Relaxed structures: Fd-3m LaPt2(110) on F-43m BeTe(110)

1 cell of LaPt2(110) on 2 of BeTe(110), with [1-10] along [001]; the film is strained by +2.3% and +2.3% in the plane and −1.8% along its normal. The learned potential PET-MAD placed the film on the substrate, for up to three pairs of terminations. DFT then relaxed up to 6 Å on each side of the interface, with the rest of the substrate held and the rest of the film rigid, and the same atoms of each slab alone.

The interface (20 Be, 10 La, 20 Pt and 20 Te atoms), relaxed in r2SCAN+rVV10:
70
Lattice="0 5.6448 0 -7.983 0 0 0 0 46.08" pbc="T T F"
Te -7.978 1.301 6.689
Te -3.986 1.301 6.689
Be -5.982 2.413 7.33
Be -1.99 2.413 7.33
Be -7.981 0.013 8.77
Be -3.989 0.013 8.77
Te -5.985 4.237 8.853
Te -1.993 4.237 8.853
Te -7.981 1.399 10.817
Te -3.989 1.399 10.817
Be -5.985 2.812 10.844
Be -1.994 2.812 10.844
Be -3.991 0 12.814
Be 0 0 12.814
Te -5.987 4.234 12.814
Te -1.996 4.234 12.814
Te -3.991 1.411 14.81
Te 0 1.411 14.81
Be -5.987 2.822 14.81
Be -1.996 2.822 14.81
Be -3.991 0 16.805
Be 0 0 16.805
Te -5.987 4.234 16.805
Te -1.996 4.234 16.805
Te -3.991 1.411 18.801
Te 0 1.411 18.801
Be -5.987 2.822 18.801
Be -1.996 2.822 18.801
Be -4.007 0.025 20.835
Te -5.995 4.247 20.759
Te -2.024 4.235 20.806
Be -0.022 5.617 20.756
Be -5.96 2.757 22.643
Te -0.032 1.404 22.72
Be -2.058 2.8 22.777
Te -4.009 1.372 22.894
Be -0.16 0.052 24.718
Te -6.009 4.219 24.676
Te -1.991 4.011 24.905
La -5.471 1.384 26.076
Pt -0.555 1.434 26.353
Be -4.218 4.199 26.495
La -7.853 4.206 27.448
Pt -3.033 0.059 27.617
Pt -2.843 2.763 27.559
Pt -5.112 4.107 28.649
Pt -0.939 1.234 28.925
La -4.24 1.347 29.904
La -2.099 4.135 30.144
Pt -7.019 2.739 30.214
Pt -7.016 5.529 30.242
Pt -4.943 4.161 31.434
Pt -1.022 1.341 31.533
La -6.03 1.327 32.83
Pt -3.011 2.74 32.827
La -7.981 4.152 32.829
Pt -3.017 5.565 32.828
Pt -1.017 1.328 34.181
Pt -5.008 4.147 34.181
La -4.051 1.332 35.436
La -2.001 4.155 35.429
Pt -6.985 2.741 35.541
Pt -6.992 5.558 35.539
Pt -0.96 1.328 36.831
Pt -5.274 4.156 37.146
Pt -3.039 2.765 37.85
Pt -3.047 5.551 37.851
La -5.78 1.344 38.39
La -0.257 4.169 38.471
Pt -0.46 1.351 39.388

The strained slab of Fd-3m LaPt2(110) alone (10 La and 20 Pt atoms), relaxed in r2SCAN+rVV10:
30
Lattice="0 5.6448 0 -7.983 0 0 0 0 26.88" pbc="T T F"
Pt -0.486 1.379 6.902
La -5.874 1.366 7.938
La -0.264 4.186 7.89
Pt -3.075 2.779 8.393
Pt -3.101 5.556 8.393
Pt -5.308 4.156 9.122
Pt -1.045 1.329 9.462
Pt -7.049 2.743 10.718
Pt -7.052 5.557 10.718
La -4.075 1.326 10.815
La -2.042 4.15 10.809
Pt -5.02 4.15 12.012
Pt -1.02 1.326 12.111
La -6.06 1.325 13.431
Pt -3.041 2.738 13.428
La -0.028 4.15 13.43
Pt -3.047 5.562 13.43
Pt -1.048 1.326 14.782
Pt -5.038 4.144 14.782
La -4.081 1.33 16.037
La -2.031 4.152 16.03
Pt -7.015 2.739 16.142
Pt -7.022 5.556 16.14
Pt -0.99 1.325 17.432
Pt -5.304 4.154 17.747
Pt -3.069 2.762 18.451
Pt -3.077 5.548 18.452
La -5.81 1.342 18.991
La -0.287 4.166 19.072
Pt -0.49 1.348 19.989

The interface (20 Be, 10 La, 20 Pt and 20 Te atoms), relaxed in r2SCAN+rVV10:
70
Lattice="0 5.6448 0 -7.983 0 0 0 0 46.08" pbc="T T F"
Te -7.978 1.301 6.651
Te -3.986 1.301 6.651
Be -5.982 2.413 7.292
Be -1.99 2.413 7.292
Be -7.981 0.013 8.733
Be -3.989 0.013 8.733
Te -5.985 4.237 8.815
Te -1.993 4.237 8.815
Te -7.981 1.399 10.78
Te -3.989 1.399 10.78
Be -5.985 2.812 10.806
Be -1.994 2.812 10.806
Be -3.991 0 12.776
Be 0 0 12.776
Te -5.987 4.234 12.776
Te -1.996 4.234 12.776
Te -3.991 1.411 14.772
Te 0 1.411 14.772
Be -5.987 2.822 14.772
Be -1.996 2.822 14.772
Be -3.991 0 16.768
Be 0 0 16.768
Te -5.987 4.234 16.768
Te -1.996 4.234 16.768
Te -3.991 1.411 18.763
Te 0 1.411 18.763
Be -5.987 2.822 18.763
Be -1.996 2.822 18.763
Be -0.003 5.599 20.723
Be -3.997 0.003 20.766
Te -5.968 4.223 20.76
Te -2.021 4.229 20.755
Te 0 1.413 22.649
Be -5.978 2.767 22.708
Be -2.007 2.781 22.704
Te -3.997 1.325 22.843
Te -2.053 3.982 24.844
Te -6.162 4.124 24.815
Be -4.032 5.412 24.804
La -0.378 1 25.785
Be -5.27 5.476 26.697
La -3.696 2.694 27.43
Pt -6.793 3.943 27.695
Pt -6.613 1.262 27.828
Pt -0.964 2.457 28.72
Pt -4.626 5.309 28.784
La -0.238 5.333 29.813
Pt -2.921 1.131 30.206
Pt -2.883 3.894 30.224
La -5.911 2.643 30.304
Pt -0.897 2.496 31.533
Pt -4.871 5.358 31.526
Pt -6.852 1.09 32.857
La -3.838 2.502 32.859
Pt -6.858 3.914 32.858
La -1.888 5.322 32.86
Pt -0.866 2.496 34.211
Pt -4.858 5.323 34.211
Pt -2.861 1.089 35.547
Pt -2.864 3.912 35.547
La -5.804 2.504 35.588
La -7.916 5.327 35.589
Pt -4.822 5.323 36.849
Pt -0.904 2.497 36.851
Pt -6.855 1.095 38.084
Pt -6.86 3.919 38.082
La -4.08 2.518 38.818
La -1.672 5.341 38.819
Pt -1.147 2.52 39.413
Pt -4.607 5.341 39.412

The strained slab of Fd-3m LaPt2(110) alone (10 La and 20 Pt atoms), relaxed in r2SCAN+rVV10:
30
Lattice="0 5.6448 0 -7.983 0 0 0 0 25.6" pbc="T T F"
La -4.089 2.431 6.905
La -1.645 5.253 6.905
Pt -6.856 1.017 7.278
Pt -6.86 3.84 7.278
Pt -1.087 2.426 7.966
Pt -4.645 5.248 7.966
Pt -2.866 1.014 9.493
Pt -2.867 3.836 9.493
La -5.87 2.425 9.682
La -7.847 5.248 9.682
Pt -0.905 2.425 10.851
Pt -4.827 5.247 10.85
Pt -6.855 1.015 12.214
La -3.842 2.427 12.215
Pt -6.861 3.839 12.215
La -1.891 5.247 12.216
Pt -0.869 2.421 13.568
Pt -4.861 5.248 13.567
Pt -2.864 1.014 14.903
La -5.808 2.429 14.944
Pt -2.867 3.836 14.904
La -7.92 5.252 14.946
Pt -0.907 2.422 16.208
Pt -4.825 5.247 16.206
Pt -6.858 1.02 17.441
Pt -6.864 3.844 17.439
La -4.083 2.443 18.175
La -1.675 5.266 18.176
Pt -1.15 2.445 18.77
Pt -4.61 5.266 18.769

The interface (20 Be, 10 La, 20 Pt and 20 Te atoms), relaxed in r2SCAN+rVV10:
70
Lattice="0 5.6448 0 -7.983 0 0 0 0 46.08" pbc="T T F"
Te -7.978 1.301 7.042
Te -3.986 1.301 7.042
Be -5.982 2.413 7.683
Be -1.99 2.413 7.683
Be -7.981 0.013 9.124
Be -3.989 0.013 9.124
Te -5.985 4.237 9.206
Te -1.993 4.237 9.206
Te -7.981 1.399 11.171
Te -3.989 1.399 11.171
Be -5.985 2.812 11.197
Be -1.994 2.812 11.197
Be -3.991 0 13.167
Be 0 0 13.167
Te -5.987 4.234 13.167
Te -1.996 4.234 13.167
Te -3.991 1.411 15.163
Te 0 1.411 15.163
Be -5.987 2.822 15.163
Be -1.996 2.822 15.163
Be -3.991 0 17.159
Be 0 0 17.159
Te -5.987 4.234 17.159
Te -1.996 4.234 17.159
Te -3.991 1.411 19.154
Te 0 1.411 19.154
Be -5.987 2.822 19.154
Be -1.996 2.822 19.154
Te -5.996 4.237 21.136
Be -3.986 5.634 21.131
Be -0.01 5.642 21.139
Te -1.993 4.23 21.152
Te -3.987 1.405 23.097
Be -5.979 2.773 23.075
Te -0.021 1.425 23.158
Be -2.034 2.843 23.162
Be -0.076 5.449 24.904
Te -5.818 4.158 25.092
Be -3.976 0.217 25.204
Te -2.088 4.146 25.227
Pt -7.678 4.652 26.922
Pt -3.69 1.373 27.071
La -6.546 1.651 27.416
La -4.24 4.419 28.108
Pt -1.351 0.37 28.532
Pt -1.273 3.138 28.546
Pt -7.103 4.624 29.56
Pt -3.307 1.799 29.694
La -0.066 1.801 30.863
Pt -5.207 0.395 31.016
Pt -5.211 3.23 31.011
La -2.214 4.605 31.002
Pt -3.224 1.814 32.313
Pt -7.215 4.632 32.314
Pt -1.226 0.403 33.667
La -6.196 1.815 33.669
Pt -1.232 3.228 33.669
La -4.246 4.635 33.67
Pt -3.256 1.812 35.032
Pt -7.182 4.636 35.029
La -0.231 1.817 36.219
La -2.228 4.639 36.216
Pt -5.218 0.402 36.396
Pt -5.226 3.224 36.396
Pt -3.484 1.818 37.984
Pt -6.965 4.64 37.979
Pt -1.231 0.407 38.604
Pt -1.232 3.23 38.603
La -4.049 4.652 39.047
La -6.404 1.826 39.05

The strained slab of Fd-3m LaPt2(110) alone (10 La and 20 Pt atoms), relaxed in r2SCAN+rVV10:
30
Lattice="0 5.6448 0 -7.983 0 0 0 0 25.6" pbc="T T F"
La -6.944 1.835 6.745
Pt -7.335 4.653 6.89
Pt -4.127 1.84 7.065
La -4.534 4.652 7.989
Pt -1.337 0.402 8.322
Pt -1.346 3.221 8.319
Pt -3.314 1.803 9.537
Pt -7.234 4.622 9.513
La -0.066 1.804 10.632
La -2.265 4.627 10.817
Pt -5.219 0.386 10.894
Pt -5.216 3.22 10.893
Pt -3.227 1.802 12.174
Pt -7.218 4.62 12.174
Pt -1.229 0.391 13.528
La -6.199 1.803 13.529
Pt -1.235 3.215 13.529
La -4.248 4.623 13.53
Pt -3.259 1.8 14.892
Pt -7.184 4.623 14.889
La -0.234 1.805 16.079
La -2.231 4.627 16.076
Pt -5.22 0.389 16.256
Pt -5.228 3.211 16.256
Pt -3.487 1.806 17.844
Pt -6.967 4.628 17.839
Pt -1.233 0.395 18.464
Pt -1.234 3.217 18.463
La -6.407 1.813 18.91
La -4.051 4.64 18.907
